Relaxed structures: GaAs0.25P0.75/In0.0625Al0.9375P on AlP0.75Sb0.25(001)

Each layer is strained to the substrate's lattice, and an alloy is one quasirandom cell.

Bulk In0.0625Al0.9375P, strained in its (001) plane (In0.0625Al0.9375P), relaxed in r2SCAN+rVV10:
{"group": "P-4m2", "cell": {"a": 7.975, "c": 10.663}, "sites": [["Al", "1b", 0.5, 0.5, 0], ["Al", "1c", 0.5, 0.5, 0.5], ["Al", "1d", 0, 0, 0.5], ["Al", "2g", 0, 0.5, 0.4995], ["Al", "2g", 0, 0.5, 0.9998], ["Al", "8l", 0.2519, 0.2519, 0.2523], ["In", "1a", 0, 0, 0], ["P", "4j", 0, 0.2499, 0.375], ["P", "4j", 0, 0.2623, 0.8669], ["P", "4k", 0.25, 0.5, 0.1252], ["P", "4k", 0.2513, 0.5, 0.6227]]}

A superlattice of the two layers (22 Al, 6 As, 24 Ga, 2 In and 42 P atoms), relaxed in r2SCAN:
96
Lattice="7.9748 0 0 0 7.9748 0 0 0 32.0509" pbc="T T T"
Ga 7.927 0.002 0.645
Ga 4.033 7.965 0.638
Ga 3.991 3.996 0.709
Ga 7.971 3.985 0.69
P 1.995 3.993 2.015
P 5.98 3.991 2.019
As 1.999 7.971 2
P 5.973 7.97 2.005
Ga 5.938 1.994 3.32
Ga 5.98 5.98 3.341
Ga 2.038 2.036 3.352
Ga 1.994 5.94 3.373
P 3.994 2 4.695
As 7.969 1.998 4.694
P 3.993 5.974 4.672
P 7.969 5.975 4.673
Ga 3.994 4.002 6.011
Ga 7.968 4.042 6.043
Ga 0.001 7.919 6.03
Ga 3.987 7.96 6
P 1.999 4.01 7.339
P 5.976 4.011 7.338
P 1.997 7.951 7.333
P 5.978 7.951 7.331
Ga 1.99 1.989 8.614
Ga 5.984 1.996 8.602
Ga 1.998 5.985 8.694
Ga 5.977 5.978 8.684
As 3.994 1.99 10.006
As 7.967 1.995 10.021
P 3.994 5.983 10.001
P 7.967 5.976 10.017
Ga 3.99 4.043 11.352
Ga 7.972 4.035 11.397
Ga 4.031 7.917 11.361
Ga 7.929 7.923 11.378
P 2.022 4.012 12.688
P 5.953 4.008 12.688
As 2.002 7.95 12.731
P 5.969 7.946 12.731
Ga 5.92 2.009 13.995
Ga 2.057 2.055 14.032
Ga 2.014 5.917 14.1
Ga 5.958 5.955 14.065
As 7.966 2.101 15.331
P 3.997 2.004 15.418
P 7.965 5.872 15.353
P 3.995 5.97 15.443
Al 3.988 0.002 16.754
Al 3.998 3.985 16.769
Al 7.964 4.025 16.807
In 0.001 7.941 16.781
P 2.003 3.994 18.106
P 5.971 3.994 18.125
P 2.101 -0.001 18.183
P 5.876 -0.001 18.185
Al 2.009 2.009 19.453
Al 5.966 2.005 19.459
Al 2.019 5.971 19.46
Al 5.956 5.974 19.467
P 0.002 1.993 20.76
P 3.986 2.004 20.788
P 0.002 5.985 20.758
P 3.986 5.974 20.801
Al 0.001 0.001 22.091
Al 3.987 0.004 22.102
Al 0.001 3.989 22.084
Al 3.987 3.986 22.096
P 1.992 0.002 23.422
P 5.983 0.002 23.422
P 2.003 3.988 23.398
P 5.973 3.988 23.398
Al 2.008 2.008 24.726
Al 5.967 2.009 24.728
Al 2.009 5.969 24.725
Al 5.967 5.968 24.727
P 0.002 2.089 25.995
P 0.002 5.888 25.995
P 3.986 1.992 26.078
P 3.986 5.984 26.078
In 0.001 0.002 27.419
Al 3.987 0.001 27.418
Al 0.005 3.987 27.401
Al 3.983 3.988 27.404
P 1.993 3.987 28.742
P 5.982 3.987 28.721
P 2.094 0.001 28.839
P 5.881 0.001 28.835
Al 2.011 2.014 30.103
Al 5.964 2.025 30.086
Al 2.007 5.961 30.098
Al 5.968 5.951 30.08
P 3.996 2.024 31.421
P 7.966 2.005 31.386
P 3.997 5.95 31.406
P 7.966 5.969 31.388
